Relaxed structures from a DFT study of an O vacancy holding one H in amorphous InGaZnO4 of low density (5.24 g/cm³)

They can include metastable forms and reference structures, such as a clean host or a free molecule. Learned potentials proposed many of the starting structures, and made any amorphous part.

A periodic cell (Ga24HIn24O95Zn24, charge +1), relaxed in r2SCAN:
168
Lattice="13.4297 0 0 0 13.4297 0 0 0 13.4297" pbc="T T T"
In 11.399 0.408 0.004
Zn 4.248 5.95 0.044
O 8.815 9.771 0.073
O 4.111 2.177 0.217
O 5.297 10.186 0.229
O 6.973 1.858 0.417
O 12.432 2.405 0.741
O 11.331 7.839 0.76
Ga 9.461 11.328 0.933
O 9.913 1.625 1.063
O 1.905 0.029 1.288
O 1.771 2.949 1.467
O 8.456 6.575 1.487
O 3.442 5.19 1.584
In 9.52 8.314 1.562
O 8.042 3.854 1.66
Ga 4.741 10.962 1.723
O 5.037 12.869 1.703
O 12.379 13.141 1.67
In 13.191 8.098 1.75
In 0.457 1.288 2.038
Ga 3.539 3.378 2.047
Ga 6.75 2.63 2.118
O 10.62 10.481 2.128
O 3.06 10.701 2.269
O 8.554 12.23 2.257
In 11.111 2.861 2.359
Zn 9.296 0.512 2.534
O 1.636 7.7 2.534
Zn 12.349 11.509 2.715
Zn 2.802 12.6 2.674
Zn 8.87 5.173 2.83
O 5.151 2.957 2.889
O 6.169 10.74 2.886
O 10.765 4.736 3.017
O 13.396 9.861 2.981
O 7.541 1.271 3.095
In 6.605 12.809 3.087
In 2.342 5.905 3.255
Zn 2.048 9.451 3.273
O 12.042 7.326 3.429
O 8.752 8.598 3.455
O 12.723 2.25 3.627
O 0.392 4.935 3.617
O 2.91 3.861 3.849
Zn 9.659 10.375 3.824
O 1.692 1.465 3.91
O 10.157 1.508 3.966
Ga 12.096 5.568 3.998
Ga 1.126 3.253 4.196
Ga 6.62 9.793 4.348
O 8.004 5.512 4.54
O 6.212 8.029 4.45
O 3.142 12.555 4.509
O 12.146 12.631 4.46
Ga 7.942 7.338 4.59
Ga 11.796 0.989 4.706
In 12.661 8.739 4.79
Zn 4.557 3.225 4.855
Zn 8.224 1.251 4.983
O 3.357 6.465 4.965
O 2.957 9.326 5.117
O 8.15 10.686 5.088
O 6.649 13.173 5.143
Ga 2.66 0.698 5.288
Zn 4.473 8.039 5.305
O 11.004 10 5.307
Zn 3.687 11.111 5.587
O 6.804 2.468 5.665
O 5.549 10.496 5.742
O 4.219 1.537 5.802
O 11.843 5.544 5.836
O 0.384 10.182 5.854
O 1.022 3.631 5.995
O 0.552 7.532 5.984
In 7.583 4.263 6.196
O 8.638 7.857 6.201
In 12.322 11.558 6.2
Ga 6.906 11.67 6.269
Ga 1.663 8.981 6.429
Ga 5.834 1.009 6.525
O 11.923 1.367 6.523
O 8.928 0.425 6.575
O 4.768 4.321 6.565
Ga 3.594 5.746 6.628
In 0.339 5.526 6.689
In 9.426 9.745 6.726
O 1.571 0.686 6.754
O 9.441 3.629 6.928
Zn 10.079 1.866 7.152
O 4.598 7.299 7.201
In 0.284 2.28 7.328
Zn 10.964 4.649 7.345
O 3.184 11.63 7.472
O 6.016 12.762 7.539
O 7.202 5.575 7.742
O 10.56 11.486 7.678
O 2.156 5.682 7.773
O 7.949 10.938 7.764
In 8.888 6.876 8.003
O 13.074 12.053 8.046
O 12.726 4.066 8.115
Zn 4.995 3.421 8.244
O 2.164 8.884 8.171
O 5.918 1.747 8.317
Ga 5.987 6.863 8.268
O 10.175 8.595 8.314
In 1.587 12.726 8.301
In 8.877 12.807 8.322
H 11.058 11.089 8.409
Ga 4.771 11.663 8.353
Zn 12.092 0.163 8.562
Zn 1.428 7.217 8.827
O 10.36 0.808 8.949
O 5.393 10.027 8.887
O 13.06 6.678 9.042
O 7.371 7.919 9.008
O 0.236 1.188 9.093
O 10.245 5.748 9.101
In 3.822 8.734 9.434
In 11.355 7.656 9.639
In 7.37 9.94 9.707
Ga 6.016 0.609 9.782
O 4.51 4.013 9.925
O 5.104 6.943 9.918
O 4.684 12.689 9.895
O 7.702 13.067 10.038
In 12.691 4.848 10.051
Zn 3.617 5.643 10.391
O 2.482 7.258 10.446
O 1.789 12.617 10.375
Zn 10.505 1.792 10.574
O 11.041 3.652 10.762
Zn 0.626 0.769 10.926
Zn 6.83 7.17 10.932
Ga 9.854 5.135 11.127
O 3.519 10.129 11.136
Ga 3.373 12.019 11.078
O 11.188 8.945 11.306
O 5.785 1.496 11.366
O 11.435 6.244 11.415
O 8.422 6.311 11.516
Zn 9.467 9.774 11.489
O 12.136 1.072 11.621
O 6.292 8.949 11.594
O 0.157 4.278 11.799
Ga 8.46 13.068 11.8
O 9.118 1.336 11.867
In 4.922 3.342 11.886
O 1.653 1.704 12.215
O 3.235 4.757 12.158
Zn 1.914 7.619 12.25
Zn 12.257 3.004 12.339
Ga 4.566 9.163 12.359
Ga 11.919 7.691 12.49
O 9.19 4.051 12.61
O 3.785 12.888 12.627
O 5.865 5.036 12.797
O 7.118 12.318 12.761
O 9.964 12.307 12.847
Zn 7.034 10.351 12.864
In 1.712 3.674 12.964
O 3.678 7.725 12.989
O 0.251 7.819 13.051
In 5.637 0.351 13.215
Ga 8.666 2.437 13.326
Ga 2.783 0.842 13.35
In 7.782 5.383 13.416

A periodic cell (Ga24HIn24O95Zn24, charge +1), relaxed in HSE06:
168
Lattice="13.4297 0 0 0 13.4297 0 0 0 13.4297" pbc="T T T"
In 11.403 0.402 0.015
Zn 4.237 5.947 0.061
O 8.813 9.785 0.078
O 4.132 2.154 0.173
O 5.313 10.157 0.252
O 6.989 1.837 0.428
O 12.444 2.414 0.758
O 11.32 7.881 0.763
Ga 9.451 11.343 0.94
O 9.932 1.644 1.058
O 1.92 0.052 1.297
O 1.797 2.948 1.434
O 8.448 6.563 1.446
In 9.486 8.3 1.523
O 3.453 5.213 1.62
O 8.006 3.863 1.658
Ga 4.758 10.967 1.724
O 5.057 12.864 1.693
O 12.412 13.146 1.651
In 13.18 8.11 1.751
In 0.471 1.302 2.031
Ga 6.732 2.631 2.112
Ga 3.524 3.407 2.068
O 10.603 10.529 2.147
O 8.513 12.284 2.195
O 3.077 10.697 2.263
In 11.13 2.853 2.369
Zn 9.268 0.55 2.519
O 1.616 7.693 2.531
Zn 12.341 11.517 2.71
Zn 2.787 12.58 2.676
Zn 8.865 5.173 2.813
O 5.133 2.961 2.877
O 6.165 10.754 2.909
O 10.765 4.72 3.014
O 13.387 9.855 2.98
O 7.523 1.29 3.109
In 6.61 12.82 3.08
In 2.318 5.908 3.256
Zn 2.054 9.444 3.256
O 12.071 7.314 3.429
O 8.805 8.545 3.44
O 12.725 2.23 3.624
O 0.387 4.919 3.612
Zn 9.686 10.301 3.846
O 1.683 1.47 3.921
O 2.891 3.864 3.855
O 10.166 1.497 3.964
Ga 12.095 5.559 3.992
Ga 1.119 3.249 4.21
Ga 6.602 9.809 4.369
O 8.022 5.518 4.543
O 6.236 8.04 4.453
O 3.077 12.537 4.522
O 12.149 12.623 4.476
Ga 7.961 7.343 4.601
Ga 11.799 0.979 4.71
In 12.676 8.719 4.788
Zn 4.539 3.223 4.86
Zn 8.224 1.25 4.993
O 3.336 6.45 4.957
O 2.964 9.312 5.112
O 8.158 10.656 5.091
O 6.677 13.17 5.134
Ga 2.657 0.697 5.291
Zn 4.475 8.004 5.278
O 11.021 9.965 5.335
Zn 3.677 11.105 5.594
O 6.828 2.48 5.701
O 4.245 1.506 5.755
O 11.858 5.539 5.829
O 0.389 10.154 5.849
O 5.552 10.52 5.752
O 1.003 3.628 6.001
O 0.548 7.522 5.995
In 7.639 4.263 6.193
O 8.668 7.858 6.206
In 12.337 11.526 6.188
Ga 6.924 11.679 6.265
Ga 1.674 8.961 6.424
Ga 5.844 1.014 6.525
O 11.94 1.375 6.522
O 8.93 0.428 6.593
O 4.706 4.295 6.58
Ga 3.576 5.74 6.622
In 0.341 5.518 6.681
In 9.434 9.745 6.743
O 1.621 0.732 6.795
O 9.471 3.63 6.936
Zn 10.091 1.86 7.163
O 4.611 7.268 7.164
In 0.288 2.289 7.345
Zn 10.98 4.672 7.359
O 3.187 11.635 7.482
O 6.019 12.763 7.524
O 7.21 5.588 7.711
O 10.577 11.485 7.678
O 2.137 5.692 7.763
O 7.964 10.95 7.761
In 8.878 6.894 8.014
O 13.098 12.059 8.007
O 12.745 4.088 8.133
Ga 5.98 6.855 8.248
O 2.188 8.867 8.16
O 5.887 1.734 8.319
Zn 4.95 3.399 8.256
O 10.15 8.613 8.35
Ga 4.779 11.671 8.345
In 1.596 12.732 8.293
In 8.894 12.807 8.325
H 11.067 11.086 8.406
Zn 12.1 0.157 8.526
Zn 1.425 7.218 8.836
O 5.383 10.033 8.893
O 10.373 0.797 8.955
O 7.353 7.92 8.997
O 0.222 1.191 9.093
O 10.25 5.778 9.082
O 13.058 6.702 9.116
In 3.816 8.746 9.45
In 11.342 7.663 9.646
In 7.358 9.938 9.692
Ga 6.021 0.609 9.785
O 4.486 4.008 9.94
O 5.091 6.948 9.889
O 4.693 12.686 9.891
O 7.717 13.086 10.024
In 12.671 4.862 10.065
Zn 3.617 5.652 10.412
O 1.797 12.611 10.357
O 2.484 7.276 10.454
Zn 10.508 1.788 10.579
O 11.024 3.666 10.762
Zn 0.623 0.761 10.921
Zn 6.819 7.178 10.916
O 3.527 10.13 11.147
Ga 3.378 12.02 11.07
Ga 9.845 5.135 11.153
O 11.194 8.95 11.303
O 5.798 1.503 11.361
O 11.404 6.254 11.436
O 8.385 6.269 11.501
Zn 9.482 9.799 11.483
O 12.128 1.08 11.646
O 6.282 8.949 11.589
O 0.15 4.269 11.792
Ga 8.456 13.075 11.793
O 9.114 1.338 11.867
In 4.913 3.335 11.882
O 1.656 1.689 12.209
O 3.224 4.753 12.176
Zn 1.907 7.648 12.255
Zn 12.248 3.007 12.352
Ga 4.569 9.162 12.374
Ga 11.911 7.704 12.497
O 9.185 4.048 12.628
O 3.789 12.884 12.617
O 7.101 12.323 12.722
O 5.847 5.019 12.8
O 9.96 12.316 12.849
In 1.708 3.651 12.933
Zn 7.03 10.359 12.851
O 3.675 7.727 12.99
O 0.237 7.832 13.061
In 5.637 0.359 13.202
Ga 2.793 0.838 13.345
Ga 8.667 2.429 13.327
In 7.756 5.358 13.408
